Co7Pd2 (P-31m)

This crystal was derived from Ni7Au2 (P-31m; itself a constructed crystal) by replacing Au by Pd, then replacing Ni by Co.

Method
The geometry is from r2SCAN (VASP, 500 eV cutoff) under symmetry constraints. Single-point runs followed with optPBE-vdW (VASP). Values from PBEsol (Quantum ESPRESSO) and the machine-learned potential PET-OMat-S follow a separate relaxation.

Computing times, on virtual CPUs of a shared AMD EPYC server
Method | k-points | One run
r2SCAN (VASP) | 9×9×6 | not given
PBEsol (Quantum ESPRESSO) | 9×9×6 | 3.2 min on 16 CPUs
optPBE-vdW (VASP) | 9×9×6 | not given
PET-OMat-S | n/a | under 1 s on 1 CPU
One run is the wall time to compute the 9-atom cell from scratch, at fixed geometry with those k-points, plus any analysis of its bands, orbitals and charges, which differs between methods.

r2SCAN tends to overstate a metal's moments. optPBE-vdW is a nonlocal van der Waals functional whose exchange was fitted to molecular dimers. The density of states is a broadened average over interpolated bands, and can be 20% or more from the value at the Fermi level itself. The spins were started parallel, and another order may lie lower.

Properties
Property | r2SCAN | PBEsol | PET-OMat-S | optPBE-vdW
Formation energy (eV/atom) | 0.051 | 0.076 | 0.065 | n/a
Spin moment per atom (μB) | 1.53 | 1.40 | n/a | 1.37
Volume per atom (Å³) | 11.88 | 11.50 | 11.98 | n/a
Bulk modulus (GPa) | n/a | n/a | 162 | n/a
Density of states at E_F (states/eV per atom) | 0.78 | 0.91 | n/a | 0.99

It has no band gap in r2SCAN, and the states at the Fermi level are mainly Co d.

Stability
At 0 K, PET-OMat-S finds no imaginary vibration in a supercell of 72 atoms. In r2SCAN it is unstable against its elements.

Structure
{"space_group": "P-31m (No. 162)", "abc_angstrom": [4.45, 4.45, 6.234], "angles": [90, 90, 120], "sites": [["Co", "1a", 0, 0, 0], ["Co", "6k", 0, 0.3293, 0.3451], ["Pd", "2c", 0.3333, 0.6667, 0]]}